Relaxed surfaces of Zr2TiN (P63/mmc)

Miller indices refer to the conventional cell with roughly a = 3.2 Å, c = 14.9 Å. A slab's termination, or an adsorbate's site, needn't be the most stable one. Unless it was free, the lattice is the bulk crystal's, which may come from another functional.

A (10-10) slab with CO added as an adsorbate (1 C, 16 N, 1 O, 16 Ti and 32 Zr atoms, net moment 4.6 μB), relaxed in r2SCAN with the first 32 atoms held:
66
Lattice="6.4059 0 0 0 15.1525 0 0 0 27.0199" pbc="T T F"
Ti 1.601 11.364 6.811
Ti 4.804 11.364 6.811
Zr 0 8.797 7.188
Zr 3.203 8.797 7.188
Zr 0 13.932 7.188
Zr 3.203 13.932 7.188
N 1.601 0.067 8.03
N 4.804 0.067 8.03
N 1.601 7.51 8.03
N 4.804 7.51 8.03
Zr 0 1.25 9.028
Zr 3.203 1.25 9.028
Zr 0 6.326 9.028
Zr 3.203 6.326 9.028
Ti 0 11.364 9.012
Ti 3.203 11.364 9.012
Zr 1.601 8.913 9.911
Zr 4.804 8.913 9.911
Zr 1.601 13.816 9.911
Zr 4.804 13.816 9.911
Ti 1.601 3.788 10.307
Ti 4.804 3.788 10.307
N 0 0.022 10.827
N 3.203 0.022 10.827
N 0 7.554 10.827
N 3.203 7.554 10.827
Ti 1.601 11.364 11.666
Ti 4.804 11.364 11.666
Zr 1.601 1.331 11.829
Zr 4.804 1.331 11.829
Zr 1.601 6.246 11.829
Zr 4.804 6.246 11.829
Zr 3.196 8.922 12.69
Zr 6.398 8.886 12.684
Zr 3.165 13.821 12.706
Zr 6.38 13.852 12.696
Ti 0.014 3.789 12.837
Ti 3.194 3.779 12.865
N 1.612 7.592 13.673
N 4.821 7.616 13.695
N 1.577 15.111 13.707
N 4.779 15.121 13.685
Ti 0.31 11.366 14.278
Ti 3.537 11.372 14.378
Zr 3.186 1.295 14.589
Zr 6.387 1.347 14.612
Zr 0.018 6.231 14.62
Zr 3.235 6.264 14.594
Ti 1.67 3.772 15.49
Ti 4.739 3.781 15.485
Zr 1.652 8.802 15.457
Zr 4.856 8.929 15.497
Zr 1.51 13.843 15.527
Zr 4.809 13.804 15.527
C 5.08 11.489 15.652
O 6.194 12.185 16.168
N 6.38 0.004 16.504
N 0.04 7.671 16.495
N 3.267 7.658 16.472
N 3.185 15.071 16.458
Zr 1.604 1.226 17.3
Zr 4.767 1.231 17.297
Zr 1.655 6.371 17.309
Zr 4.836 6.39 17.306
Ti 0.01 3.807 17.592
Ti 3.21 3.813 17.8

A (10-10) slab with CO added as an adsorbate (1 C, 16 N, 1 O, 16 Ti and 32 Zr atoms, net moment 2.8 μB), relaxed in r2SCAN with the first 32 atoms held:
66
Lattice="6.4059 0 0 0 15.1525 0 0 0 27.0199" pbc="T T F"
Ti 1.601 11.364 6.811
Ti 4.804 11.364 6.811
Zr 0 8.797 7.188
Zr 3.203 8.797 7.188
Zr 0 13.932 7.188
Zr 3.203 13.932 7.188
N 1.601 0.067 8.03
N 4.804 0.067 8.03
N 1.601 7.51 8.03
N 4.804 7.51 8.03
Zr 0 1.25 9.028
Zr 3.203 1.25 9.028
Zr 0 6.326 9.028
Zr 3.203 6.326 9.028
Ti 0 11.364 9.012
Ti 3.203 11.364 9.012
Zr 1.601 8.913 9.911
Zr 4.804 8.913 9.911
Zr 1.601 13.816 9.911
Zr 4.804 13.816 9.911
Ti 1.601 3.788 10.307
Ti 4.804 3.788 10.307
N 0 0.022 10.827
N 3.203 0.022 10.827
N 0 7.554 10.827
N 3.203 7.554 10.827
Ti 1.601 11.364 11.666
Ti 4.804 11.364 11.666
Zr 1.601 1.331 11.829
Zr 4.804 1.331 11.829
Zr 1.601 6.246 11.829
Zr 4.804 6.246 11.829
Zr 0.01 8.913 12.679
Zr 3.214 8.905 12.685
Zr 3.194 13.83 12.693
Zr 6.392 13.817 12.683
Ti 3.241 3.787 12.81
Ti 6.322 3.787 12.875
N 1.632 7.613 13.683
N 4.817 7.617 13.676
N 1.591 15.115 13.676
N 4.785 15.11 13.684
Ti -0.001 11.358 14.207
Ti 3.218 11.361 14.196
Zr 3.197 1.33 14.627
Zr 6.388 1.261 14.605
Zr 3.247 6.234 14.626
Zr 0.031 6.308 14.59
Ti 1.497 3.807 15.258
Ti 5.046 3.784 15.457
Zr 4.829 8.843 15.487
Zr 1.634 8.857 15.483
Zr 1.572 13.866 15.465
Zr 4.777 13.867 15.502
N 0.043 7.681 16.497
N 3.228 7.665 16.502
N 3.172 15.019 16.496
N 6.328 15.028 16.524
Zr 1.529 1.112 17.329
Zr 4.684 1.235 17.332
Ti 3.241 3.863 17.309
Zr 1.623 6.389 17.309
Zr 4.846 6.387 17.312
Ti 0.239 3.731 17.862
O 3.046 2.178 18.626
C 1.874 2.919 18.573

A (10-10) slab with CO added as an adsorbate (1 C, 16 N, 1 O, 16 Ti and 32 Zr atoms, net moment 4.2 μB), relaxed in r2SCAN with the first 32 atoms held:
66
Lattice="6.4059 0 0 0 15.1525 0 0 0 27.0199" pbc="T T F"
Ti 1.601 11.364 6.811
Ti 4.804 11.364 6.811
Zr 0 8.797 7.188
Zr 3.203 8.797 7.188
Zr 0 13.932 7.188
Zr 3.203 13.932 7.188
N 1.601 0.067 8.03
N 4.804 0.067 8.03
N 1.601 7.51 8.03
N 4.804 7.51 8.03
Zr 0 1.25 9.028
Zr 3.203 1.25 9.028
Zr 0 6.326 9.028
Zr 3.203 6.326 9.028
Ti 0 11.364 9.012
Ti 3.203 11.364 9.012
Zr 1.601 8.913 9.911
Zr 4.804 8.913 9.911
Zr 1.601 13.816 9.911
Zr 4.804 13.816 9.911
Ti 1.601 3.788 10.307
Ti 4.804 3.788 10.307
N 0 0.022 10.827
N 3.203 0.022 10.827
N 0 7.554 10.827
N 3.203 7.554 10.827
Ti 1.601 11.364 11.666
Ti 4.804 11.364 11.666
Zr 1.601 1.331 11.829
Zr 4.804 1.331 11.829
Zr 1.601 6.246 11.829
Zr 4.804 6.246 11.829
Ti 0.182 3.788 12.665
Ti 3.025 3.783 12.658
Zr 3.187 8.907 12.698
Zr 6.395 8.908 12.699
Zr 0.015 13.826 12.699
Zr 3.209 13.822 12.698
N 1.582 7.617 13.675
N 4.788 7.626 13.669
N 1.617 15.116 13.684
N 4.826 15.103 13.674
Ti 0 11.353 14.227
Ti 3.186 11.353 14.228
Ti 4.835 3.792 14.467
Zr 0.028 1.281 14.641
Zr 3.228 1.262 14.625
Zr 3.183 6.297 14.59
Zr 6.388 6.29 14.595
Ti 1.648 3.807 15.211
Zr 1.556 8.779 15.547
Zr 4.767 8.815 15.514
Zr 1.629 13.919 15.548
Zr 4.83 13.866 15.486
N 3.139 7.61 16.546
N 6.342 7.637 16.56
N 0.059 15.039 16.557
N 3.223 15.025 16.555
Ti 3.654 3.662 16.901
Ti 6.217 3.754 16.973
Zr 1.54 6.156 17.246
Zr 1.682 1.383 17.302
Zr 4.746 6.357 17.287
Zr 4.858 1.023 17.393
C 1.728 3.858 17.642
O 2.747 4.729 18.305

A (10-10) slab (16 N, 16 Ti and 32 Zr atoms, net moment 1.9 μB), relaxed in r2SCAN with the first 32 atoms held:
64
Lattice="6.4059 0 0 0 15.1525 0 0 0 27.0199" pbc="T T F"
Ti 1.601 11.364 6.811
Ti 4.804 11.364 6.811
Zr 0 8.797 7.188
Zr 3.203 8.797 7.188
Zr 0 13.932 7.188
Zr 3.203 13.932 7.188
N 1.601 0.067 8.03
N 4.804 0.067 8.03
N 1.601 7.51 8.03
N 4.804 7.51 8.03
Zr 0 1.25 9.028
Zr 3.203 1.25 9.028
Zr 0 6.326 9.028
Zr 3.203 6.326 9.028
Ti 0 11.364 9.012
Ti 3.203 11.364 9.012
Zr 1.601 8.913 9.911
Zr 4.804 8.913 9.911
Zr 1.601 13.816 9.911
Zr 4.804 13.816 9.911
Ti 1.601 3.788 10.307
Ti 4.804 3.788 10.307
N 0 0.022 10.827
N 3.203 0.022 10.827
N 0 7.554 10.827
N 3.203 7.554 10.827
Ti 1.601 11.364 11.666
Ti 4.804 11.364 11.666
Zr 1.601 1.331 11.829
Zr 4.804 1.331 11.829
Zr 1.601 6.246 11.829
Zr 4.804 6.246 11.829
Zr 0 8.906 12.686
Zr 3.203 8.905 12.688
Zr 0 13.822 12.689
Zr 3.203 13.827 12.691
Ti 0.001 3.79 12.864
Ti 3.202 3.786 12.851
N 1.604 7.596 13.69
N 4.802 7.596 13.689
N 1.604 15.133 13.692
N 4.802 15.133 13.692
Ti 0 11.366 14.215
Ti 3.204 11.369 14.207
Zr 0 1.334 14.599
Zr 3.203 1.351 14.615
Zr 0 6.247 14.6
Zr 3.203 6.226 14.619
Ti 1.558 3.785 15.516
Ti 4.851 3.786 15.517
Zr 1.604 8.827 15.488
Zr 4.802 8.827 15.487
Zr 1.603 13.908 15.493
Zr 4.804 13.909 15.493
N 0 7.644 16.481
N 3.203 7.646 16.505
N 0.001 15.097 16.487
N 3.203 15.094 16.497
Zr 1.597 1.228 17.325
Zr 4.81 1.229 17.326
Zr 1.59 6.365 17.324
Zr 4.816 6.365 17.324
Ti 3.204 3.832 17.625
Ti 0.002 3.809 17.78

A (10-10) slab (16 N, 16 Ti and 32 Zr atoms, net moment 11.4 μB), relaxed in r2SCAN with the first 32 atoms held:
64
Lattice="6.4059 0 0 0 15.1525 0 0 0 27.0199" pbc="T T F"
Ti 1.601 11.364 6.811
Ti 4.804 11.364 6.811
Zr 0 8.797 7.188
Zr 3.203 8.797 7.188
Zr 0 13.932 7.188
Zr 3.203 13.932 7.188
N 1.601 0.067 8.03
N 4.804 0.067 8.03
N 1.601 7.51 8.03
N 4.804 7.51 8.03
Zr 0 1.25 9.028
Zr 3.203 1.25 9.028
Zr 0 6.326 9.028
Zr 3.203 6.326 9.028
Ti 0 11.364 9.012
Ti 3.203 11.364 9.012
Zr 1.601 8.913 9.911
Zr 4.804 8.913 9.911
Zr 1.601 13.816 9.911
Zr 4.804 13.816 9.911
Ti 1.601 3.788 10.307
Ti 4.804 3.788 10.307
N 0 0.022 10.827
N 3.203 0.022 10.827
N 0 7.554 10.827
N 3.203 7.554 10.827
Ti 1.601 11.364 11.666
Ti 4.804 11.364 11.666
Zr 1.601 1.331 11.829
Zr 4.804 1.331 11.829
Zr 1.601 6.246 11.829
Zr 4.804 6.246 11.829
Zr 0 8.911 12.682
Zr 3.204 8.911 12.682
Zr 0 13.818 12.681
Zr 3.204 13.817 12.681
Ti 0.034 3.788 12.81
Ti 3.171 3.788 12.808
N 1.602 7.625 13.676
N 4.805 7.623 13.677
N 1.602 15.104 13.676
N 4.805 15.105 13.677
Ti 0.001 11.364 14.2
Ti 3.201 11.364 14.201
Zr 0.001 1.28 14.62
Zr 3.203 1.279 14.62
Zr 0.001 6.296 14.62
Zr 3.203 6.297 14.62
Ti 1.603 3.788 15.249
Ti 4.803 3.788 15.206
Zr 1.602 8.869 15.484
Zr 4.806 8.871 15.485
Zr 1.602 13.858 15.485
Zr 4.805 13.855 15.484
N 0 7.709 16.513
N 3.203 7.709 16.513
N 0.001 15.018 16.513
N 3.203 15.017 16.513
Zr 4.806 1.144 17.308
Zr 1.604 1.152 17.308
Ti 3.221 3.787 17.336
Ti 6.394 3.787 17.335
Zr 1.603 6.424 17.308
Zr 4.805 6.429 17.307
